Relaxed point defects in BaBiIO5 (Cmc21)

Each is one defect in a periodic cell, named by the atoms that it adds and removes. Nearby atoms may have rearranged, and its site needn't be the most stable one. Unless it was free, the lattice is the bulk crystal's, which may come from another functional.

I in place of one O atom (Ba8Bi8I9O39, charge +5), loosely relaxed in r2SCAN:
64
Lattice="3.1162 -8.5899 5.6961 3.1162 -8.5899 -5.6961 12.4648 0 0" pbc="T T T"
I 3.348 -8.594 -4.486
Ba 12.344 -10.22 -4.373
Bi 9.427 -7.567 -4.416
Ba 6.534 -10.069 -4.173
O 14.442 -8.845 -3.204
O 10.782 -8.59 -2.996
O 8.103 -8.462 -2.873
O 4.513 -8.596 -2.827
I 6.148 -13.015 -2.155
I 12.465 -13.096 -1.695
I 9.427 -4.425 -1.71
Ba 12.492 -7.136 -1.571
O 6.253 -11.346 -1.531
Bi 9.437 -9.528 -1.525
I 3.122 -4.366 -1.46
Bi 15.737 -9.733 -1.373
Ba 6.336 -7.08 -1.418
O 12.497 -11.348 -1.288
O 9.519 -2.652 -1.348
O 17.288 -13.634 -0.957
O 3.124 -2.619 -1.034
O 7.358 -13.781 -0.896
O 10.851 -5.045 -0.774
O 11.064 -13.679 -0.677
O 13.808 -13.73 -0.602
O 4.519 -5.069 -0.559
O 8.074 -4.981 -0.64
O 14.21 -5.068 -0.524
O 14.297 -8.631 -0.24
O 10.744 -8.467 -0.147
O 4.502 -8.659 0.03
O 8.061 -8.601 -0.037
I 9.293 -12.856 0.85
I 15.469 -12.735 0.784
Bi 6.061 -13.963 0.944
O 9.134 -14.612 1.236
Ba 12.25 -10.173 1.222
I 6.294 -4.279 1.212
I 12.475 -4.194 1.213
O 15.726 -14.46 1.27
Bi 3.055 -7.676 1.327
Bi 9.378 -7.528 1.317
Ba 6.328 -9.941 1.433
O 4.673 -12.229 1.543
O 7.613 -12.431 1.636
O 6.278 -6.034 1.599
O 12.571 -5.926 1.674
O 10.397 -12.243 2.126
O 14.395 -12.073 2.077
O 4.882 -3.684 2.236
O 11.103 -3.602 2.235
O 1.398 -3.488 2.235
O 7.633 -3.665 2.268
O 14.078 -8.859 2.565
O 10.659 -8.657 2.703
O 8.012 -8.487 2.818
O 4.289 -8.738 2.954
Bi 15.27 -10.006 3.806
Bi 9.318 -9.619 4.147
Ba 12.406 -7.28 4.142
Ba 6.269 -7.175 4.193
O 14.43 -8.747 5.442
O 10.691 -8.681 5.575
O 8.014 -8.599 5.645

I in place of one O atom (Ba8Bi8I9O39, charge -1), loosely relaxed in r2SCAN:
64
Lattice="3.1162 -8.5899 5.6961 3.1162 -8.5899 -5.6961 12.4648 0 0" pbc="T T T"
Ba 12.473 -9.989 -4.415
Bi 3.048 -7.605 -4.411
Bi 9.365 -7.606 -4.426
Ba 6.169 -10.059 -4.131
O 8.054 -11.757 -3.432
O 10.688 -8.583 -3.01
O 14.195 -8.589 -2.996
O 8.011 -8.47 -2.864
O 4.392 -8.484 -2.839
I 9.37 -4.385 -1.863
I 6.34 -13.074 -1.806
I 12.391 -13.084 -1.821
I 3.087 -4.379 -1.822
Bi 9.338 -9.59 -1.566
Bi 15.52 -9.604 -1.545
Ba 6.212 -7.07 -1.529
Ba 12.435 -7.113 -1.534
O 9.36 -2.637 -1.391
O 6.252 -11.35 -1.271
O 12.45 -11.369 -1.265
O 3.012 -2.638 -1.332
O 17.391 -13.771 -0.899
O 13.806 -13.745 -0.875
O 8.009 -5.019 -0.87
O 10.773 -4.998 -0.877
O 4.501 -4.943 -0.864
O 11.059 -13.762 -0.782
O 14.205 -5.09 -0.819
O 7.648 -13.745 -0.734
O 10.676 -8.562 -0.168
O 14.176 -8.602 -0.165
O 4.376 -8.722 -0.027
O 8.003 -8.689 -0.046
O 4.964 -0.244 0.045
O 1.186 -0.29 0.082
I 15.589 -12.793 0.939
I 9.321 -12.751 1
I 12.483 -4.162 1.022
I 6.321 -3.268 1.015
Ba 12.417 -10.096 1.235
Bi 9.323 -7.622 1.313
Bi 3.056 -7.685 1.354
O 9.306 -14.488 1.518
O 15.589 -14.511 1.494
Ba 6.208 -9.984 1.45
O 12.424 -5.916 1.452
I 6.137 -6.372 1.718
O 4.484 -12.109 1.923
O 14.215 -12.104 1.902
O 7.949 -12.086 1.982
O 10.694 -12.119 2.007
O 11.098 -3.501 1.992
O 1.392 -3.597 2.075
O 7.767 -3.337 2.195
O 14.139 -8.749 2.691
O 10.729 -8.649 2.658
O 4.321 -8.669 2.931
O 8.062 -8.598 2.895
Bi 9.45 -9.652 4.129
Ba 12.45 -7.13 4.055
Bi 15.422 -9.727 4.175
Ba 6.199 -7.427 4.647
O 10.725 -8.515 5.499
O 14.168 -8.527 5.51

I in place of one O atom (Ba8Bi8I9O39, charge -3), loosely relaxed in r2SCAN:
64
Lattice="3.1162 -8.5899 5.6961 3.1162 -8.5899 -5.6961 12.4648 0 0" pbc="T T T"
Ba 12.416 -9.949 -4.549
Bi 3.051 -7.533 -4.466
Bi 9.263 -7.649 -4.42
Ba 6.082 -10.173 -4.237
O 7.094 -5.757 -3.601
O 8.221 -11.5 -3.415
O 10.601 -8.694 -3.077
O 14.128 -8.576 -3.078
O 7.91 -8.578 -2.865
O 4.363 -8.498 -2.861
I 9.068 -4.23 -2.026
I 12.409 -13.047 -1.904
I 2.964 -4.507 -1.859
I 6.534 -12.852 -1.7
Ba 12.282 -7.092 -1.669
Bi 9.255 -9.668 -1.559
Bi 15.423 -9.581 -1.626
Ba 6.195 -7.111 -1.507
O 9.465 -2.536 -1.471
O 12.37 -11.323 -1.365
O 3.107 -2.82 -1.211
O 13.852 -4.981 -1.064
O 13.907 -13.585 -1.003
O 10.383 -5.111 -1.009
O 7.684 -4.601 -0.909
O 11.155 -13.797 -0.83
O 5.135 -13.71 -0.762
O 4.067 -5.446 -0.785
O 7.186 -11.596 -0.487
O 14.187 -8.463 -0.274
O 10.666 -8.555 -0.212
O 8.001 -8.621 -0.059
O 4.376 -8.917 -0.004
O 4.952 -0.328 0.02
O 1.183 -0.243 0.042
O 8.126 -14.256 0.626
I 12.2 -4.167 0.777
I 15.674 -12.706 0.85
I 6.322 -3.235 0.882
Ba 12.427 -10.042 1.162
Bi 9.394 -7.522 1.229
I 9.318 -12.949 1.308
Bi 3.156 -7.686 1.281
O 12.193 -5.905 1.286
O 15.645 -14.431 1.391
Ba 6.357 -10.015 1.551
O 14.255 -12.033 1.748
I 6.167 -6.308 1.673
O 13.628 -3.579 1.724
O 4.515 -12.013 1.904
O 7.837 -3.517 1.928
O 10.911 -3.479 1.861
O 10.719 -11.782 2.254
O 8.092 -12.299 2.524
O 14.193 -8.698 2.607
O 10.846 -8.477 2.598
O 8.177 -8.524 2.848
O 4.388 -8.66 2.924
Bi 9.607 -9.582 4.028
Ba 12.543 -6.982 3.991
Bi 15.424 -9.692 4.121
Ba 6.232 -7.37 4.684
O 14.173 -8.476 5.422
O 10.733 -8.341 5.422

I in place of one O atom (Ba8Bi8I9O39, charge +2, atomic moments summing to 0.8 μB), loosely relaxed in r2SCAN:
64
Lattice="3.1162 -8.5899 5.6961 3.1162 -8.5899 -5.6961 12.4648 0 0" pbc="T T T"
Ba 6.163 -10.069 -4.457
Ba 12.514 -9.94 -4.355
Bi 3.138 -7.58 -4.389
Bi 9.318 -7.58 -4.414
I 10.323 -12.287 -2.996
O 4.389 -8.715 -3.025
O 8.025 -8.716 -3.025
O 10.704 -8.479 -2.859
O 14.206 -8.505 -2.899
I 2.862 -4.28 -2.095
I 6.189 -12.982 -1.757
Ba 6.179 -7.292 -1.686
I 9.209 -4.451 -1.706
Bi 15.488 -9.643 -1.563
Bi 9.376 -9.43 -1.488
O 3.228 -2.642 -1.462
O 6.339 -11.223 -1.376
Ba 12.495 -7.08 -1.376
I 12.845 -13.167 -1.32
O 9.241 -2.718 -1.195
O 4.419 -5.194 -1.088
O 7.651 -13.635 -0.906
O 7.731 -5.082 -0.853
O 14.088 -4.846 -0.923
O 12.855 -11.44 -0.834
O 17.37 -13.551 -0.6
O 10.482 -5.171 -0.626
O 11.531 -13.888 -0.295
O 14.27 -13.762 -0.305
O 4.42 -8.684 -0.169
O 14.216 -8.653 -0.052
O 8.078 -8.382 -0.139
O 10.744 -8.622 0.027
I 5.5 -4.5 0.381
O 5.78 -6.165 0.991
I 9.356 -12.757 1.069
I 15.681 -12.705 1.224
I 12.316 -4.125 1.165
Ba 6.32 -9.905 1.267
Bi 3.166 -7.606 1.255
Bi 9.458 -7.465 1.344
O 4.136 -3.965 1.426
Ba 12.52 -10.048 1.522
O 9.313 -14.49 1.573
O 12.393 -5.875 1.615
O 15.94 -14.38 1.805
O 7.879 -12.09 1.884
O 13.674 -3.436 2.14
O 14.304 -12.154 2.249
O 10.611 -12.035 2.165
O 10.936 -3.541 2.195
O 4.601 -11.896 2.304
O 4.552 -8.533 2.701
O 8.089 -8.471 2.71
O 14.352 -8.563 2.79
O 10.76 -8.425 2.834
Bi 15.722 -9.571 4.13
Bi 9.397 -9.522 4.13
Ba 12.636 -7.153 4.238
Ba 6.279 -7.061 4.16
O 4.525 -8.479 5.536
O 14.327 -8.665 5.638
O 8.016 -8.569 5.554
O 10.705 -8.546 5.638

I in place of one O atom (Ba8Bi8I9O39, charge +4, atomic moments summing to 0.8 μB), loosely relaxed in r2SCAN:
64
Lattice="3.1162 -8.5899 5.6961 3.1162 -8.5899 -5.6961 12.4648 0 0" pbc="T T T"
I 3.468 -8.642 -4.593
Bi 9.443 -7.566 -4.433
Ba 12.478 -10.08 -4.311
Ba 6.535 -10.086 -4.169
O 10.779 -8.555 -2.97
O 4.616 -8.662 -2.876
O 14.31 -8.601 -2.867
O 8.105 -8.447 -2.895
I 6.214 -13.043 -2.122
I 12.46 -13.096 -1.726
I 9.406 -4.413 -1.686
O 6.31 -11.376 -1.494
Bi 9.418 -9.52 -1.539
Ba 6.293 -7.074 -1.47
Ba 12.47 -7.093 -1.495
I 3.133 -4.356 -1.472
Bi 15.618 -9.624 -1.445
O 12.494 -11.362 -1.266
O 9.467 -2.638 -1.345
O 3.135 -2.606 -1.056
O 17.335 -13.7 -0.959
O 7.409 -13.833 -0.863
O 11.05 -13.711 -0.736
O 10.815 -4.99 -0.703
O 13.803 -13.758 -0.643
O 4.538 -5.028 -0.557
O 8.038 -4.987 -0.641
O 14.221 -5.038 -0.518
O 8.012 -8.597 -0.077
O 14.211 -8.623 -0.125
O 10.691 -8.476 -0.118
O 4.443 -8.534 -0.038
I 15.48 -12.769 0.755
I 9.285 -12.871 0.861
Bi 6.053 -14.07 0.95
O 15.738 -14.506 1.205
Ba 12.244 -10.17 1.224
I 6.355 -4.246 1.219
I 12.491 -4.174 1.239
O 9.171 -14.627 1.255
Ba 6.25 -9.965 1.327
Bi 3.018 -7.657 1.33
Bi 9.307 -7.57 1.337
O 4.668 -12.285 1.553
O 7.612 -12.463 1.655
O 6.369 -5.989 1.653
O 12.525 -5.918 1.663
O 14.373 -12.13 2.032
O 10.406 -12.237 2.115
O 7.711 -3.582 2.225
O 4.954 -3.657 2.273
O 11.137 -3.566 2.277
O 1.448 -3.537 2.259
O 14.053 -8.868 2.556
O 10.625 -8.665 2.719
O 7.969 -8.612 2.785
O 4.282 -8.758 2.886
Bi 15.268 -10.004 3.782
Ba 12.403 -7.299 4.122
Bi 9.323 -9.654 4.158
Ba 6.246 -7.27 4.206
O 14.441 -8.711 5.308
O 10.708 -8.707 5.592
O 8.036 -8.614 5.634

I in place of one O atom (Ba8Bi8I9O39, charge -2, atomic moments summing to 0.8 μB), loosely relaxed in r2SCAN:
64
Lattice="3.1162 -8.5899 5.6961 3.1162 -8.5899 -5.6961 12.4648 0 0" pbc="T T T"
Ba 12.446 -9.898 -4.54
Bi 3.037 -7.481 -4.46
Bi 9.25 -7.661 -4.417
Ba 6.021 -10.158 -4.279
O 7.119 -5.75 -3.577
O 14.149 -8.556 -3.057
O 10.617 -8.618 -3.041
O 7.921 -8.692 -2.914
O 4.369 -8.449 -2.872
I 12.341 -12.997 -1.955
I 9.075 -4.25 -1.98
I 3.06 -4.487 -1.823
I 6.424 -12.842 -1.649
Bi 9.333 -9.692 -1.578
Bi 15.463 -9.564 -1.629
Ba 12.338 -7.079 -1.639
Ba 6.252 -7.183 -1.531
O 12.35 -11.265 -1.443
O 9.457 -2.567 -1.401
O 3.048 -2.751 -1.303
O 13.832 -13.589 -1.106
O 10.396 -5.138 -0.978
O 11.087 -13.704 -0.852
O 14.045 -5.074 -0.928
O 7.7 -4.675 -0.851
O 4.316 -5.18 -0.709
O 5.075 -13.694 -0.634
O 7.231 -11.639 -0.479
O 10.741 -8.637 -0.214
O 14.226 -8.482 -0.247
O 8.082 -8.649 -0.086
O 4.429 -8.874 -0.018
O 4.934 -0.334 0
O 1.192 -0.159 0.021
O 8.129 -14.251 0.694
I 6.087 -3.534 0.729
I 12.168 -4.194 0.776
I 15.677 -12.729 0.893
Ba 12.48 -10.079 1.193
Bi 9.489 -7.564 1.209
I 9.332 -12.936 1.344
Bi 3.177 -7.654 1.265
O 12.192 -5.927 1.301
O 15.634 -14.468 1.386
Ba 6.375 -10.046 1.545
I 6.356 -6.314 1.673
O 14.253 -12.09 1.817
O 10.802 -3.538 1.784
O 13.524 -3.54 1.784
O 7.496 -3.124 1.815
O 4.522 -12.065 1.959
O 4.766 -3.296 1.989
O 10.723 -11.79 2.32
O 8.097 -12.234 2.534
O 14.233 -8.638 2.604
O 10.868 -8.538 2.615
O 8.193 -8.507 2.824
O 4.439 -8.587 2.897
Bi 9.576 -9.597 4.036
Ba 12.517 -6.984 4.005
Bi 15.47 -9.627 4.117
Ba 6.241 -7.308 4.696
O 14.181 -8.451 5.42
O 10.714 -8.385 5.447

I in place of one Ba atom (Ba7Bi8I9O40, charge +3), loosely relaxed in r2SCAN:
64
Lattice="3.1162 -8.5899 5.6961 3.1162 -8.5899 -5.6961 12.4648 0 0" pbc="T T T"
Ba 12.491 -10.349 -4.473
Bi 9.516 -7.653 -4.453
Bi 2.966 -7.65 -4.432
Ba 6.205 -10.052 -4.336
O 10.763 -8.861 -3.05
O 14.187 -8.876 -3.045
O 4.374 -8.558 -2.905
O 8.095 -8.532 -2.918
Bi 9.368 -9.785 -1.764
I 9.374 -4.529 -1.84
I 6.177 -12.968 -1.736
Bi 15.563 -9.811 -1.738
Ba 6.219 -7.023 -1.671
I 3.097 -4.389 -1.741
I 12.533 -13.016 -1.594
Ba 12.495 -7.256 -1.585
O 6.039 -11.205 -1.41
O 9.458 -2.792 -1.346
O 12.721 -11.277 -1.109
O 3.02 -2.727 -1.054
O 10.731 -5.267 -0.877
O 17.289 -13.697 -0.754
O 14.214 -5.224 -0.833
O 4.471 -5.107 -0.764
O 8.014 -5.132 -0.781
O 13.867 -13.822 -0.667
O 7.576 -13.455 -0.679
O 11.13 -13.53 -0.571
O 10.377 -8.637 -0.188
O 14.587 -8.616 -0.191
O 7.532 -8.781 0.132
O 4.959 -8.706 0.15
I 12.496 -4.342 1.029
I 6.202 -4.197 1.135
I 15.643 -12.732 1.179
I 9.266 -12.505 1.207
Bi 9.176 -7.559 1.173
Bi 3.276 -7.541 1.219
Ba 12.513 -10.057 1.388
I 6.219 -9.433 1.406
O 12.591 -6.086 1.525
O 9.239 -14.265 1.636
O 15.66 -14.477 1.685
O 6.119 -5.923 1.671
O 1.372 -3.572 1.984
O 14.178 -12.105 2.079
O 11.117 -3.768 2.07
O 4.845 -3.428 2.064
O 4.459 -11.994 2.22
O 10.698 -11.918 2.178
O 7.553 -3.584 2.19
O 7.96 -11.819 2.253
O 4.906 -8.677 2.613
O 7.493 -8.626 2.59
O 10.327 -8.463 2.731
O 14.572 -8.512 2.729
Bi 9.268 -9.67 4.169
Bi 15.662 -9.683 4.181
Ba 12.49 -7.159 4.186
Ba 6.207 -6.89 4.399
O 10.719 -8.826 5.531
O 14.22 -8.793 5.535
O 4.414 -8.526 5.545
O 8.051 -8.516 5.532

I in place of one Ba atom (Ba7Bi8I9O40, charge +2, atomic moments summing to 0.8 μB), loosely relaxed in r2SCAN:
64
Lattice="3.1162 -8.5899 5.6961 3.1162 -8.5899 -5.6961 12.4648 0 0" pbc="T T T"
Ba 12.495 -10.282 -4.447
Bi 2.998 -7.653 -4.418
Bi 9.486 -7.65 -4.44
Ba 6.209 -10.055 -4.31
O 10.723 -8.831 -3.028
O 14.231 -8.845 -3.022
O 4.409 -8.542 -2.907
O 8.065 -8.517 -2.916
I 6.193 -12.983 -1.765
I 9.371 -4.529 -1.819
Bi 15.623 -9.758 -1.665
Bi 9.318 -9.741 -1.698
Ba 6.22 -7.017 -1.656
I 3.082 -4.419 -1.712
I 12.516 -13.015 -1.647
Ba 12.485 -7.284 -1.593
O 6.085 -11.208 -1.485
O 9.466 -2.796 -1.321
O 12.665 -11.274 -1.167
O 2.985 -2.767 -1.009
O 10.734 -5.274 -0.867
O 17.297 -13.661 -0.76
O 14.22 -5.28 -0.795
O 8.007 -5.125 -0.762
O 13.865 -13.786 -0.71
O 7.583 -13.467 -0.694
O 4.466 -5.122 -0.744
O 11.118 -13.543 -0.62
O 10.471 -8.644 -0.172
O 14.473 -8.621 -0.177
O 4.729 -8.723 0.024
O 7.732 -8.734 0.016
I 12.488 -4.335 1.02
I 6.216 -4.189 1.125
I 15.611 -12.773 1.182
I 9.268 -12.553 1.219
Bi 3.175 -7.52 1.216
Bi 9.293 -7.536 1.208
Ba 12.499 -10.038 1.369
I 6.229 -9.14 1.365
O 12.563 -6.08 1.519
O 15.6 -14.541 1.611
O 9.277 -14.332 1.58
O 6.14 -5.916 1.657
O 14.119 -12.166 2.047
O 11.09 -3.754 2.027
O 1.358 -3.591 2.002
O 7.585 -3.574 2.148
O 4.864 -3.441 2.079
O 10.73 -11.982 2.154
O 16.85 -12.116 2.315
O 7.997 -11.946 2.343
O 4.739 -8.6 2.671
O 7.739 -8.591 2.662
O 10.468 -8.506 2.725
O 14.479 -8.527 2.723
Bi 9.275 -9.653 4.146
Bi 15.671 -9.654 4.157
Ba 12.492 -7.169 4.201
Ba 6.221 -6.923 4.408
O 10.713 -8.779 5.538
O 14.238 -8.757 5.541
O 8.041 -8.552 5.564
O 4.435 -8.549 5.573
